Relaxed structures from a DFT study of these cases:
- tetrakis(dimethylamido)hafnium adsorbed on a full inhibitor layer of CF3COOH (bound by CF3COOH → C2O2F3* + ½ H2; 6.1 per nm²) on bare Cu(111)
- the reaction Hf(NMe2)4 → C8H23HfN4* + H* (by C-H scission; Hf(NMe2)4 = tetrakis(dimethylamido)hafnium) at a full inhibitor layer of CF3COOH (bound by CF3COOH → C2O2F3* + ½ H2; 6.1 per nm²) on bare Cu(111)
- the reaction [C2F3O2]* + Hf(NMe2)4 → NMe2* + [C2F3O2]Hf(NMe2)3* (Hf(NMe2)4 = tetrakis(dimethylamido)hafnium) at a full inhibitor layer of CF3COOH (bound by CF3COOH → C2O2F3* + ½ H2; 6.1 per nm²) on bare Cu(111)
- the reaction Hf(NMe2)4 → Hf(NMe2)3* + NMe2* (Hf(NMe2)4 = tetrakis(dimethylamido)hafnium) at a full inhibitor layer of CF3COOH (bound by CF3COOH → C2O2F3* + ½ H2; 6.1 per nm²) on bare Cu(111)
- tetrakis(dimethylamido)hafnium adsorbed on a full inhibitor layer of CF3COOH (bound by CF3COOH → C2O2F3* + ½ H2; 6.1 per nm²), less one molecule per cell, on bare Cu(111)
- the reaction Hf(NMe2)4 → C8H23HfN4* + H* (by C-H scission; Hf(NMe2)4 = tetrakis(dimethylamido)hafnium) at a full inhibitor layer of CF3COOH (bound by CF3COOH → C2O2F3* + ½ H2; 6.1 per nm²), less one molecule per cell, on bare Cu(111)

They can include metastable forms and reference structures, such as a clean host or a free molecule. Learned potentials proposed many of the starting structures, and made any amorphous part.

A slab (C18Cu108F27O18), relaxed in r2SCAN+rVV10 with the first 54 atoms held:
171
Lattice="13.0813 0 0 -6.5407 11.3288 0 0 0 25" pbc="T T F"
Cu 2.907 0 6
Cu 7.267 0 6
Cu 11.628 0 6
Cu 0.727 1.259 6
Cu 5.087 1.259 6
Cu 9.448 1.259 6
Cu -1.454 2.518 6
Cu 2.907 2.518 6
Cu 7.267 2.518 6
Cu 0.727 3.776 6
Cu 5.087 3.776 6
Cu 9.448 3.776 6
Cu -1.454 5.035 6
Cu 2.907 5.035 6
Cu 7.267 5.035 6
Cu -3.634 6.294 6
Cu 0.727 6.294 6
Cu 5.087 6.294 6
Cu -1.454 7.553 6
Cu 2.907 7.553 6
Cu 7.267 7.553 6
Cu -3.634 8.811 6
Cu 0.727 8.811 6
Cu 5.087 8.811 6
Cu -5.814 10.07 6
Cu -1.453 10.07 6
Cu 2.907 10.07 6
Cu 1.454 0 8.056
Cu 5.814 0 8.056
Cu 10.174 0 8.056
Cu -0.727 1.259 8.056
Cu 3.634 1.259 8.056
Cu 7.994 1.259 8.056
Cu 1.454 2.518 8.056
Cu 5.814 2.518 8.056
Cu 10.174 2.518 8.056
Cu -0.727 3.776 8.056
Cu 3.634 3.776 8.056
Cu 7.994 3.776 8.056
Cu -2.907 5.035 8.056
Cu 1.454 5.035 8.056
Cu 5.814 5.035 8.056
Cu -0.727 6.294 8.056
Cu 3.634 6.294 8.056
Cu 7.994 6.294 8.056
Cu -2.907 7.553 8.056
Cu 1.454 7.553 8.056
Cu 5.814 7.553 8.056
Cu -5.087 8.811 8.056
Cu -0.727 8.811 8.056
Cu 3.634 8.811 8.056
Cu -2.907 10.07 8.056
Cu 1.454 10.07 8.056
Cu 5.814 10.07 8.056
Cu 4.341 4.967 10.025
Cu 6.538 6.247 10.022
Cu 4.344 7.564 10.032
Cu 4.359 0.002 10.067
Cu 13.062 0.006 10.145
Cu 2.159 1.263 10.106
Cu 6.549 1.254 10.147
Cu 4.381 2.503 10.105
Cu 2.147 3.749 10.086
Cu 6.524 3.753 10.11
Cu 2.169 6.248 10.1
Cu -4.342 7.528 10.061
Cu -0.011 7.508 10.096
Cu -2.166 8.783 10.09
Cu 2.18 8.816 10.093
Cu 6.525 8.831 10.072
Cu -4.377 10.052 10.069
Cu 0.007 10.074 10.08
Cu 4.344 10.069 10.15
Cu 10.879 1.263 10.162
Cu -0.025 2.499 10.186
Cu 8.71 2.502 10.181
Cu 10.868 3.758 10.165
Cu -0.019 5.013 10.153
Cu 8.723 5.023 10.166
Cu -2.198 6.283 10.176
Cu 2.175 11.31 10.204
Cu 5.022 6.231 11.904
Cu 2.908 7.498 12.045
Cu 7.268 7.506 11.958
Cu 0.722 8.814 12.04
Cu 5.03 1.22 12.118
Cu 2.938 2.497 12.069
Cu 2.974 5.003 12.069
Cu 7.15 5.069 12.127
Cu 5.109 8.733 12.115
Cu -3.627 8.804 12.075
Cu 7.298 9.997 12.126
Cu -1.485 10.053 12.055
Cu -3.63 11.294 12.052
Cu 0.768 1.222 12.223
Cu 9.399 1.228 12.229
Cu 11.607 2.528 12.23
Cu 7.166 2.554 12.158
Cu 0.748 3.776 12.194
Cu 9.367 3.809 12.246
Cu -1.48 5.068 12.163
Cu 0.768 6.299 12.179
Cu -1.434 7.59 12.205
Cu 0.68 11.286 12.233
Cu 5.076 11.3 12.161
Cu 9.383 6.333 12.266
Cu 2.898 9.946 12.286
O 3.389 3.742 13.651
Cu 6.183 6.614 13.842
O 4.828 1.014 14.048
O 11.492 0.002 14.101
O 1.192 0.909 14.144
O 7.001 2.974 14.057
O -1.407 5.054 14.096
O 0.969 6.767 14.102
O -3.714 7.053 14.12
O -0.878 8.053 14.075
O 5.127 8.408 14.08
O -5.469 9.99 14.063
O 9.481 1.006 14.185
O -1.377 2.809 14.178
O 1.217 3.857 14.172
O 9.015 3.958 14.214
O 0.242 11.227 14.162
O 3.037 9.17 14.317
C 2.414 3.789 14.479
C 0.111 7.512 14.632
C 5.768 0.44 14.656
C 10.476 0.442 14.69
C 7.96 3.485 14.689
C -1.313 3.952 14.683
C 4.06 8.605 14.738
C -5.401 11.093 14.656
C 8.621 6.953 15.126
O 7.439 6.569 15.207
F 3.774 6.623 15.882
C 2.782 3.724 15.98
C 0.346 7.902 16.115
C 4.11 7.917 16.126
F 0.875 9.134 16.129
C 10.454 0.207 16.22
C 5.597 0.324 16.191
C 7.813 3.492 16.235
F 4.079 3.945 16.157
C -1.085 4.024 16.21
C -5.312 11.017 16.199
F -3.275 8.577 16.343
F 2.482 2.511 16.441
F -1.505 10.464 16.447
C -3.822 7.366 16.472
F 4.767 10.548 16.535
F -0.253 3.071 16.613
F 6.535 3.404 16.588
F -0.57 5.203 16.552
F 5.344 7.915 16.619
F 7.35 9.835 16.643
F -4.036 11.178 16.563
F 2.704 11.182 16.63
F 4.803 1.276 16.665
F 8.465 2.435 16.724
F 2.092 4.623 16.672
F 1.19 7.067 16.704
F 6.76 0.388 16.823
F 0.504 0.642 16.772
F 8.326 4.585 16.789
F -2.871 6.493 16.802
F -0.778 7.926 16.812
F 10.838 1.295 16.878
F 10.835 3.876 16.852
F 3.291 8.421 17.02
F 8.366 7.402 17.454

A slab (C24Cu108F24H24HfN4O16), relaxed in r2SCAN+rVV10 with the first 54 atoms held:
201
Lattice="13.0813 0 0 -6.5407 11.3288 0 0 0 30" pbc="T T F"
Cu 2.907 0 6
Cu 7.267 0 6
Cu 11.628 0 6
Cu 0.727 1.259 6
Cu 5.087 1.259 6
Cu 9.448 1.259 6
Cu -1.454 2.518 6
Cu 2.907 2.518 6
Cu 7.267 2.518 6
Cu 0.727 3.776 6
Cu 5.087 3.776 6
Cu 9.448 3.776 6
Cu -1.454 5.035 6
Cu 2.907 5.035 6
Cu 7.267 5.035 6
Cu -3.634 6.294 6
Cu 0.727 6.294 6
Cu 5.087 6.294 6
Cu -1.454 7.553 6
Cu 2.907 7.553 6
Cu 7.267 7.553 6
Cu -3.634 8.811 6
Cu 0.727 8.811 6
Cu 5.087 8.811 6
Cu -5.814 10.07 6
Cu -1.453 10.07 6
Cu 2.907 10.07 6
Cu 1.454 0 8.056
Cu 5.814 0 8.056
Cu 10.174 0 8.056
Cu -0.727 1.259 8.056
Cu 3.634 1.259 8.056
Cu 7.994 1.259 8.056
Cu 1.454 2.518 8.056
Cu 5.814 2.518 8.056
Cu 10.174 2.518 8.056
Cu -0.727 3.776 8.056
Cu 3.634 3.776 8.056
Cu 7.994 3.776 8.056
Cu -2.907 5.035 8.056
Cu 1.454 5.035 8.056
Cu 5.814 5.035 8.056
Cu -0.727 6.294 8.056
Cu 3.634 6.294 8.056
Cu 7.994 6.294 8.056
Cu -2.907 7.553 8.056
Cu 1.454 7.553 8.056
Cu 5.814 7.553 8.056
Cu -5.087 8.811 8.056
Cu -0.727 8.811 8.056
Cu 3.634 8.811 8.056
Cu -2.907 10.07 8.056
Cu 1.454 10.07 8.056
Cu 5.814 10.07 8.056
Cu 6.535 1.242 10.113
Cu 2.154 1.267 10.125
Cu 10.892 1.263 10.101
Cu -0.002 2.501 10.129
Cu 4.35 2.484 10.099
Cu 8.699 2.476 10.119
Cu 2.183 3.763 10.134
Cu 6.547 3.766 10.092
Cu 10.894 3.759 10.072
Cu -0.001 5.016 10.129
Cu 4.343 5.039 10.091
Cu 8.693 5.03 10.089
Cu -2.177 6.255 10.1
Cu 6.525 6.27 10.097
Cu 0.01 7.537 10.11
Cu 4.315 7.538 10.093
Cu 8.721 7.53 10.069
Cu -2.174 8.812 10.085
Cu 6.524 8.805 10.1
Cu -4.395 10.047 10.084
Cu 4.345 10.037 10.092
Cu 0 10.054 10.131
Cu -2.193 11.312 10.067
Cu 2.184 11.312 10.129
Cu 6.548 11.313 10.101
Cu 2.159 6.268 10.174
Cu 2.157 8.804 10.174
Cu 5.086 3.76 12.034
Cu 9.396 3.791 12.037
Cu -3.695 11.272 12.042
Cu 5.086 11.31 12.038
Cu 5.054 1.205 12.108
Cu 11.598 2.533 12.13
Cu 0.767 3.754 12.138
Cu -1.523 5.012 12.145
Cu 5.099 6.289 12.095
Cu 9.434 6.29 12.133
Cu -1.516 7.541 12.07
Cu 7.324 7.535 12.066
Cu -3.649 8.784 12.087
Cu 5.097 8.777 12.101
Cu -1.535 10.04 12.133
Cu 0.769 11.317 12.123
Cu 0.679 1.221 12.198
Cu 9.468 1.3 12.188
Cu 2.923 2.438 12.18
Cu 7.22 2.517 12.154
Cu 2.946 5.006 12.189
Cu 7.255 5.055 12.187
Cu 0.646 6.268 12.199
Cu 2.837 7.531 12.186
Cu 0.651 8.802 12.212
Cu 7.253 10.013 12.205
Cu 2.943 10.058 12.176
O 5.231 7.505 13.818
O 4.99 0.015 13.86
O -1.527 3.764 13.935
O 7.22 0.01 14.113
O 6.938 2.721 14.127
O 0.708 3.743 14.13
O 3.482 4.736 14.105
H 9.419 6.254 14.135
O 3.439 10.297 14.092
O 0.475 1.041 14.194
O 9.754 1.21 14.168
O 3.233 2.495 14.152
O 7.3 4.944 14.203
O 0.323 6.408 14.172
O 3.022 7.509 14.212
O 0.369 8.654 14.201
O 7.208 10.129 14.202
C -0.477 11.319 14.544
C -0.438 3.738 14.59
C 4.201 7.502 14.572
H -2.59 7.584 14.637
C 9.897 0.078 14.673
C 3.398 3.617 14.671
C 7.254 3.794 14.685
C 0.36 7.525 14.735
C -5.851 11.262 14.732
C -3.026 6.63 14.998
H 7.563 7.468 15.031
H -2.239 5.904 15.138
H -4.396 8.756 15.515
C 8.232 7.812 15.837
C 7.797 3.638 16.116
C -0.605 3.687 16.123
F 9.132 3.66 16.065
N -3.838 6.825 16.14
C 4.559 7.503 16.068
C -0.703 11.215 16.058
C 10.086 0.002 16.204
C 3.615 3.657 16.201
F -4.012 11.187 16.154
C -5.354 11.308 16.199
F 5.34 6.448 16.345
C 0.365 7.49 16.287
F 5.257 8.613 16.349
F -1.372 10.078 16.305
F 4.949 3.673 16.437
F 5.096 0.905 16.497
F -1.314 2.612 16.474
F 4.869 11.311 16.465
F -1.281 4.766 16.555
F 7.398 2.527 16.706
F 3.102 4.76 16.741
F 0.972 6.395 16.738
H 7.591 8.021 16.702
F 3.017 10.22 16.707
F 0.433 11.195 16.744
F 9.561 1.043 16.839
F 0.891 1.115 16.808
F 3.104 2.605 16.822
F 0.56 3.665 16.755
F -0.902 7.474 16.753
F 0.97 8.554 16.799
F 7.414 4.673 16.924
F 3.497 7.463 16.859
F -5.828 10.308 16.948
H -3.131 9.235 17.55
Hf 8.945 6.324 18.133
C -2.986 9.196 18.626
H 10.051 2.678 18.75
H 5.218 5.52 18.838
H -1.937 9.45 18.834
H 8.41 3.304 18.937
H 5.503 7.952 18.88
N 9.927 4.769 19.001
N 7.065 6.535 19.001
H 7.137 8.639 18.977
H -1.136 4.142 19.056
N -3.32 7.89 19.137
H -3.609 9.977 19.089
H 6.601 4.489 19.226
H -1.377 5.891 19.183
C 9.441 3.431 19.266
C 6.499 7.826 19.326
C 6.165 5.473 19.394
C -1.788 4.921 19.471
H 9.475 3.205 20.342
H 6.378 7.939 20.414
H 5.918 5.551 20.463
H -1.738 4.84 20.567
C -3.197 7.819 20.577
H -3.481 6.832 20.946
H -2.165 8.021 20.897
H -3.842 8.565 21.064

A slab (C24Cu108F24H24HfN4O16), relaxed in r2SCAN+rVV10 with the first 54 atoms held:
201
Lattice="13.0813 0 0 -6.5407 11.3288 0 0 0 30" pbc="T T F"
Cu 2.907 0 6
Cu 7.267 0 6
Cu 11.628 0 6
Cu 0.727 1.259 6
Cu 5.087 1.259 6
Cu 9.448 1.259 6
Cu -1.454 2.518 6
Cu 2.907 2.518 6
Cu 7.267 2.518 6
Cu 0.727 3.776 6
Cu 5.087 3.776 6
Cu 9.448 3.776 6
Cu -1.454 5.035 6
Cu 2.907 5.035 6
Cu 7.267 5.035 6
Cu -3.634 6.294 6
Cu 0.727 6.294 6
Cu 5.087 6.294 6
Cu -1.454 7.553 6
Cu 2.907 7.553 6
Cu 7.267 7.553 6
Cu -3.634 8.811 6
Cu 0.727 8.811 6
Cu 5.087 8.811 6
Cu -5.814 10.07 6
Cu -1.453 10.07 6
Cu 2.907 10.07 6
Cu 1.454 0 8.056
Cu 5.814 0 8.056
Cu 10.174 0 8.056
Cu -0.727 1.259 8.056
Cu 3.634 1.259 8.056
Cu 7.994 1.259 8.056
Cu 1.454 2.518 8.056
Cu 5.814 2.518 8.056
Cu 10.174 2.518 8.056
Cu -0.727 3.776 8.056
Cu 3.634 3.776 8.056
Cu 7.994 3.776 8.056
Cu -2.907 5.035 8.056
Cu 1.454 5.035 8.056
Cu 5.814 5.035 8.056
Cu -0.727 6.294 8.056
Cu 3.634 6.294 8.056
Cu 7.994 6.294 8.056
Cu -2.907 7.553 8.056
Cu 1.454 7.553 8.056
Cu 5.814 7.553 8.056
Cu -5.087 8.811 8.056
Cu -0.727 8.811 8.056
Cu 3.634 8.811 8.056
Cu -2.907 10.07 8.056
Cu 1.454 10.07 8.056
Cu 5.814 10.07 8.056
Cu 6.55 1.243 10.111
Cu 2.155 1.252 10.117
Cu 10.883 1.263 10.103
Cu -0.006 2.493 10.129
Cu 4.348 2.513 10.085
Cu 8.694 2.478 10.126
Cu 2.177 3.753 10.122
Cu 6.528 3.761 10.132
Cu 10.892 3.757 10.076
Cu -0.002 5.011 10.13
Cu 4.356 5.041 10.087
Cu 8.69 5.02 10.087
Cu -2.172 6.252 10.096
Cu 2.159 6.275 10.147
Cu 6.537 6.269 10.089
Cu 0.005 7.535 10.105
Cu 4.324 7.545 10.083
Cu 8.723 7.532 10.064
Cu -2.168 8.813 10.099
Cu 6.529 8.808 10.101
Cu -4.388 10.043 10.091
Cu 4.336 10.045 10.096
Cu -0.008 10.054 10.143
Cu -2.184 11.302 10.072
Cu 6.546 11.306 10.102
Cu 2.166 8.803 10.161
Cu 2.167 11.308 10.155
Cu 5.057 1.233 12.034
Cu 9.396 3.786 12.046
Cu 5.083 11.314 12.041
Cu 11.595 2.529 12.133
Cu 0.785 3.737 12.142
Cu 5.056 3.786 12.11
Cu 2.924 5.017 12.129
Cu 5.118 6.322 12.065
Cu 9.439 6.288 12.107
Cu -1.507 7.519 12.082
Cu 7.334 7.538 12.066
Cu -3.642 8.762 12.092
Cu 5.101 8.812 12.096
Cu -3.657 11.265 12.05
Cu 0.677 1.208 12.188
Cu 9.448 1.285 12.186
Cu 2.913 2.398 12.159
Cu 7.21 2.517 12.197
Cu -1.521 5.013 12.153
Cu 7.268 5.057 12.189
Cu 0.668 6.252 12.185
Cu 2.876 7.509 12.174
Cu 0.683 8.784 12.161
Cu -1.532 10.04 12.192
Cu 7.277 10.017 12.219
Cu 2.927 10.058 12.195
Cu 0.694 11.318 12.172
O 5.331 7.563 13.797
O -1.482 3.829 13.915
O 4.077 4.415 13.903
O 6.995 0.034 14.125
O 9.714 1.177 14.146
O 0.752 3.758 14.146
O 0.636 8.649 14.121
O 3.285 10.252 14.146
O -1.624 10.489 14.139
O 0.439 1.025 14.169
O 3.206 2.36 14.17
O 7.062 2.723 14.175
O 7.255 4.966 14.182
O 0.417 6.413 14.165
O 3.135 7.356 14.198
O -5.683 10.144 14.223
C 3.618 3.448 14.594
C -0.4 3.809 14.588
H 8.924 6.731 14.573
C 4.309 7.488 14.556
C 9.814 0.055 14.687
C 7.268 3.833 14.711
H -2.415 6.971 14.748
C 0.54 7.542 14.687
C -0.605 10.999 14.669
C -5.788 11.282 14.734
H 9.941 5.42 15.214
C -3.294 6.491 15.228
H -3.071 8.944 15.781
H -4.791 8.557 15.916
C 3.613 3.724 16.111
C -0.618 3.825 16.114
C 4.656 7.565 16.051
C 1.173 0.073 16.222
C 10.063 0.059 16.21
F 9.074 3.685 16.184
C 7.73 3.783 16.187
C 0.464 7.6 16.223
C -0.724 11.293 16.179
F 2.515 -0.001 16.27
F 5.147 1.117 16.333
F 5.359 8.679 16.286
F 11.397 0.112 16.407
F 2.999 4.885 16.355
F 5.423 6.516 16.373
C -3.815 8.43 16.404
F -1.369 2.778 16.46
F 4.882 3.835 16.543
F -1.283 4.941 16.479
N -3.506 7.023 16.537
F -0.84 7.656 16.555
F 1.052 8.689 16.709
F 7.004 0.084 16.763
F 9.519 1.111 16.809
F 0.804 1.226 16.76
F 3.021 2.768 16.806
F 0.514 3.795 16.799
F 7.397 4.898 16.845
F 0.994 6.532 16.809
F 3.586 7.563 16.833
F -1.407 10.341 16.82
F 3.072 10.286 16.798
F 7.253 2.743 16.853
F -5.86 10.419 16.982
H -3.867 8.933 17.372
H 6.792 6.637 18.365
H 9.992 2.712 18.569
Hf -3.435 6.502 18.603
H 6.466 8.354 18.599
H -1.831 3.94 18.687
H -2.082 9.069 18.829
H -0.371 8.653 18.888
C 6.872 7.457 19.084
C 10.336 3.571 19.155
N 9.328 4.61 19.229
H 7.694 3.275 19.359
N -1.686 7.089 19.447
C -1.336 8.495 19.385
N 8.247 7.659 19.5
H 0.28 6.35 19.629
C 8.131 4.129 19.893
H 6.225 7.215 19.939
H -5.019 9.716 19.938
H 7.374 4.912 19.953
H 10.601 3.209 20.16
C -0.683 6.328 20.159
H -0.987 5.288 20.272
C -4.706 8.773 20.41
H -1.264 8.928 20.394
H -3.676 8.881 20.75
H 8.354 3.799 20.918
H -0.513 6.741 21.163
H 7.741 8.63 21.296

A slab (C24Cu108F24H24HfN4O16), relaxed in r2SCAN+rVV10 with the first 54 atoms held:
201
Lattice="13.0813 0 0 -6.5407 11.3288 0 0 0 30" pbc="T T F"
Cu 2.907 0 6
Cu 7.267 0 6
Cu 11.628 0 6
Cu 0.727 1.259 6
Cu 5.087 1.259 6
Cu 9.448 1.259 6
Cu -1.454 2.518 6
Cu 2.907 2.518 6
Cu 7.267 2.518 6
Cu 0.727 3.776 6
Cu 5.087 3.776 6
Cu 9.448 3.776 6
Cu -1.454 5.035 6
Cu 2.907 5.035 6
Cu 7.267 5.035 6
Cu -3.634 6.294 6
Cu 0.727 6.294 6
Cu 5.087 6.294 6
Cu -1.454 7.553 6
Cu 2.907 7.553 6
Cu 7.267 7.553 6
Cu -3.634 8.811 6
Cu 0.727 8.811 6
Cu 5.087 8.811 6
Cu -5.814 10.07 6
Cu -1.453 10.07 6
Cu 2.907 10.07 6
Cu 1.454 0 8.056
Cu 5.814 0 8.056
Cu 10.174 0 8.056
Cu -0.727 1.259 8.056
Cu 3.634 1.259 8.056
Cu 7.994 1.259 8.056
Cu 1.454 2.518 8.056
Cu 5.814 2.518 8.056
Cu 10.174 2.518 8.056
Cu -0.727 3.776 8.056
Cu 3.634 3.776 8.056
Cu 7.994 3.776 8.056
Cu -2.907 5.035 8.056
Cu 1.454 5.035 8.056
Cu 5.814 5.035 8.056
Cu -0.727 6.294 8.056
Cu 3.634 6.294 8.056
Cu 7.994 6.294 8.056
Cu -2.907 7.553 8.056
Cu 1.454 7.553 8.056
Cu 5.814 7.553 8.056
Cu -5.087 8.811 8.056
Cu -0.727 8.811 8.056
Cu 3.634 8.811 8.056
Cu -2.907 10.07 8.056
Cu 1.454 10.07 8.056
Cu 5.814 10.07 8.056
Cu -2.174 6.276 10.044
Cu 6.537 1.244 10.117
Cu 2.155 1.27 10.127
Cu 10.892 1.264 10.121
Cu 4.348 2.484 10.099
Cu 8.71 2.495 10.145
Cu 10.904 3.739 10.076
Cu 2.176 3.76 10.145
Cu 6.548 3.762 10.096
Cu -0.007 5.012 10.134
Cu 4.338 5.035 10.094
Cu 8.692 5.015 10.076
Cu 6.525 6.263 10.095
Cu 0.012 7.535 10.108
Cu 4.317 7.538 10.093
Cu 8.726 7.515 10.071
Cu -2.175 8.819 10.08
Cu 6.521 8.806 10.096
Cu -4.397 10.048 10.08
Cu 4.343 10.04 10.094
Cu 0.001 10.055 10.132
Cu -6.534 11.316 10.11
Cu -2.192 11.315 10.067
Cu 2.181 11.315 10.13
Cu -0.006 2.493 10.154
Cu 2.161 6.267 10.173
Cu 2.156 8.803 10.174
Cu 5.084 3.756 12.034
Cu 7.329 7.523 12.049
Cu -1.512 7.558 12.049
Cu -3.685 11.263 12.035
Cu 5.093 11.296 12.05
Cu 5.052 1.208 12.115
Cu 9.433 3.801 12.094
Cu -1.52 5.045 12.097
Cu -3.632 6.293 12.131
Cu 5.094 6.284 12.095
Cu -3.65 8.77 12.078
Cu 5.098 8.767 12.099
Cu -1.538 10.044 12.134
Cu 0.752 11.315 12.127
Cu 0.711 1.195 12.219
Cu 9.455 1.291 12.185
Cu 2.922 2.446 12.185
Cu 7.223 2.521 12.165
Cu 11.623 2.518 12.2
Cu 0.737 3.759 12.16
Cu 2.938 5.005 12.199
Cu 7.245 5.049 12.184
Cu 0.641 6.264 12.195
Cu 2.835 7.529 12.185
Cu 0.652 8.801 12.214
Cu 7.254 9.997 12.205
Cu 2.941 10.054 12.174
H 10.135 5.039 13.067
O 5.231 7.501 13.829
O -1.599 11.284 13.893
O 0.714 3.744 14.135
O 3.461 4.759 14.126
O 3.438 10.278 14.091
O 0.634 11.309 14.11
O 0.755 0.97 14.223
O 9.61 1.172 14.163
O 3.285 2.511 14.154
O 7.037 2.706 14.156
O -1.389 2.941 14.161
O 7.368 4.937 14.209
O 0.269 6.401 14.165
O 3.02 7.512 14.216
O 0.395 8.645 14.212
O 7.229 10.052 14.215
H -2.938 7.154 14.517
C 4.198 7.503 14.577
C -0.515 11.269 14.558
C 9.845 0.06 14.666
C -0.336 3.366 14.686
C 3.428 3.632 14.679
C 7.332 3.788 14.701
C 0.369 7.512 14.732
C -5.704 11.173 14.753
H 7.38 7.138 15.288
H -4.535 8.48 15.258
C -2.975 6.56 15.437
H -2.205 5.826 15.601
C 8.128 7.681 15.868
C 4.556 7.487 16.072
C -0.695 11.166 16.08
C 10.112 0.008 16.185
C -0.385 3.476 16.225
C 3.709 3.65 16.199
C 7.84 3.67 16.153
F 9.178 3.725 16.154
F -3.918 10.818 16.216
C -5.226 11.154 16.227
F 5.323 6.413 16.324
N 9.168 6.734 16.273
C 0.443 7.454 16.281
F 5.054 3.666 16.371
F 5.273 8.578 16.375
F -1.335 10.019 16.368
F 4.907 11.285 16.367
F 5.105 0.847 16.538
F -1.078 4.592 16.573
F 1.08 6.362 16.691
H 7.633 8.1 16.738
F 3.047 10.249 16.744
F 0.465 11.174 16.728
F 1.191 0.998 16.824
F 9.651 1.075 16.832
F -1.026 2.446 16.768
F 3.241 2.584 16.827
F 7.451 2.578 16.773
F 0.813 3.582 16.778
F 3.221 4.739 16.787
F -0.809 7.405 16.805
F 1.04 8.521 16.792
F 7.399 4.739 16.903
F 3.502 7.449 16.871
F -5.863 10.249 16.981
H -3.623 8.928 17.992
Hf 8.811 6.106 18.473
H -1.935 9.043 18.465
H 10.739 2.971 18.735
H 5.954 4.951 18.785
H 4.948 6.391 18.837
C -2.931 8.764 18.823
H -1.825 4.655 18.866
H 5.91 8.561 19.019
N 7.012 6.762 19.092
H 8.429 2.366 19.305
C 10.603 3.896 19.306
N 9.213 4.325 19.292
C 5.837 5.92 19.271
N -2.951 7.383 19.276
H 7.61 8.754 19.462
C 6.741 8.106 19.576
H -3.209 9.458 19.629
H 7.304 3.626 19.841
C 8.347 3.31 19.86
H -0.94 7.318 19.92
H -2.132 3.718 20.334
H 5.635 5.748 20.337
C -1.956 7.163 20.307
H 6.465 8.097 20.639
H -2.025 6.152 20.706
H 8.617 3.105 20.905
H -2.102 7.864 21.14
